Relaxed point defects in SrHfO3 (Pnma)

Each is one defect in a periodic cell, named by the atoms that it adds and removes. Nearby atoms may have rearranged, and its site needn't be the most stable one. Unless it was free, the lattice is the bulk crystal's, which may come from another functional.

One interstitial H atom (HHf16O48Sr16, charge +1), relaxed in r2SCAN:
81
Lattice="0 0 11.5367 -5.7977 -8.1643 5.7684 5.7977 -8.1643 5.7684" pbc="T T T"
Sr -0.127 -2.048 2.904
O 1.296 -3.791 4.161
O -1.591 -3.796 4.47
O -0.07 -6.123 5.41
Hf -5.79 -8.162 5.776
Sr -2.768 -6.122 5.779
Sr 3.043 -6.123 5.784
Hf -0.002 -4.071 5.759
Hf 0.001 -0.009 5.764
O 0.072 -2.04 6.139
O 1.619 -7.884 7.037
O 1.617 -4.363 7.04
O -4.204 -7.784 7.121
O -1.302 -7.884 7.358
O 4.503 -7.898 7.352
O -1.304 -4.363 7.356
O -2.874 -10.236 8.198
O 2.971 -10.199 8.294
Sr 0.261 -6.124 8.476
Hf -2.888 -8.285 8.633
Hf 2.908 -8.164 8.643
Hf 2.897 -12.229 8.674
Sr -0.098 -10.237 8.684
Sr -0.098 -2.009 8.685
O 2.861 -6.124 9.004
O -2.678 -6.123 9.213
H -1.835 -6.124 9.727
O -4.479 -8.431 9.941
O 1.297 -8.414 9.934
O 1.298 -3.833 9.936
O 1.332 -11.954 9.992
O -1.583 -11.979 10.211
O -1.599 -8.602 10.205
O 4.207 -8.428 10.234
O -1.597 -3.646 10.203
O -0.344 -6.124 10.972
O -0.079 -14.288 11.155
Hf 0.008 -12.249 11.545
Sr -3.02 -10.246 11.525
Sr 2.761 -10.16 11.451
Hf -0.046 -8.154 11.498
Sr 3.062 -6.122 11.549
Hf -0.045 -4.093 11.498
Sr -2.91 -6.123 11.804
O 0.097 -10.201 11.917
O 0.096 -2.046 11.918
O 1.551 -7.802 12.804
O 1.549 -4.445 12.806
O 1.592 -12.627 12.892
O -4.249 -7.922 12.886
O -1.298 -12.514 13.118
O -1.335 -7.875 13.101
O 4.464 -7.86 13.094
O -1.337 -4.373 13.099
O 2.924 -10.175 13.967
O -2.827 -10.212 14.063
Sr 0.073 -14.287 14.391
Hf -2.889 -12.247 14.412
Hf 2.91 -12.127 14.401
Sr -0.128 -10.198 14.44
Hf -2.902 -8.181 14.442
Hf 2.877 -8.135 14.397
Sr 0.101 -6.124 14.398
Hf 2.876 -4.111 14.397
O -2.971 -6.123 14.753
O 2.818 -6.123 14.806
O 1.321 -11.978 15.712
O 1.293 -8.455 15.695
O -4.468 -8.456 15.758
O -1.589 -11.984 16
O -1.594 -8.45 16.008
O 4.212 -8.432 15.982
O 0.001 -14.288 16.94
Sr -3.036 -10.253 17.219
Hf 0.001 -12.238 17.301
Sr 2.777 -10.167 17.293
Hf -0.002 -8.175 17.296
O 0.072 -10.207 17.675
O 1.548 -12.489 18.657
O -1.335 -12.552 18.861
Sr 0.081 -14.288 20.17

One interstitial H atom (HHf16O48Sr16, charge -1), loosely relaxed in r2SCAN:
81
Lattice="0 0 11.5367 -5.7977 -8.1643 5.7684 5.7977 -8.1643 5.7684" pbc="T T T"
Sr -0.107 -2.011 2.823
Hf -2.876 -4.094 2.912
O 1.268 -3.781 4.175
O -1.622 -3.803 4.539
O -0.012 -6.131 5.401
Sr 2.874 -6.133 5.726
Hf 0 -8.196 5.793
Hf -0.001 -4.067 5.794
Hf 0.007 -0.046 5.799
Sr -2.702 -6.132 5.883
O 0.099 -2.052 6.226
O -4.109 -8.205 6.979
O 1.628 -7.887 7.063
O 1.624 -4.379 7.068
O 4.529 -7.853 7.397
O -1.27 -7.842 7.399
O -1.272 -4.422 7.397
O -2.755 -10.22 8.328
O 3 -10.21 8.324
Hf -2.922 -8.187 8.629
Hf -2.893 -12.246 8.69
Hf 2.898 -8.17 8.666
Sr 0.146 -6.132 8.67
Hf 2.897 -4.096 8.668
Sr -0.157 -10.267 8.786
Sr -0.156 -1.995 8.787
O -3.12 -6.131 8.907
O 2.835 -6.133 9.087
O 1.263 -12.113 9.914
O 1.274 -8.451 9.92
O -4.536 -8.45 9.927
O 1.275 -3.815 9.922
O -1.664 -11.932 10.289
O 4.203 -8.416 10.274
O -1.651 -8.349 10.275
O -1.648 -3.916 10.274
O -0.604 -14.299 10.671
O -0.033 -6.132 11.229
Hf -0.015 -16.107 11.527
Hf -0.013 -12.489 11.529
Sr -2.968 -10.204 11.535
Sr 2.703 -10.227 11.545
Hf -0.007 -8.209 11.541
Sr -2.759 -6.133 11.513
Hf -0.006 -4.054 11.543
Sr 3.008 -6.129 11.641
O -0.032 -10.257 11.783
O -0.031 -2.007 11.786
H 0.746 -14.297 12.362
O 1.686 -12.219 12.753
O 1.627 -8.018 12.794
O -4.128 -7.905 12.805
O 1.623 -4.249 12.802
O -1.274 -12.573 13.164
O -1.248 -7.945 13.176
O 4.518 -7.904 13.168
O -1.253 -4.323 13.173
O -2.798 -10.219 14.091
O 3.047 -10.208 14.098
Hf 2.877 -12.24 14.398
Sr -0.105 -10.255 14.356
Hf -2.877 -8.17 14.448
Sr 0.096 -6.132 14.394
Hf 2.904 -8.182 14.458
Sr 0.011 -14.298 14.57
O 2.675 -6.132 14.703
O -2.842 -6.132 14.797
O 1.266 -11.974 15.7
O 1.263 -8.482 15.706
O -4.535 -8.318 15.68
O -1.593 -12.012 16.041
O -1.627 -8.459 16.08
O 4.131 -8.497 16.059
O -0.038 -14.296 17.067
Hf 0.006 -12.218 17.335
Sr -3.096 -10.204 17.312
Sr 2.827 -10.222 17.304
O 0.097 -10.211 17.762
O 1.668 -12.521 18.575
O -1.281 -12.524 18.934
Sr 0.215 -14.295 19.983
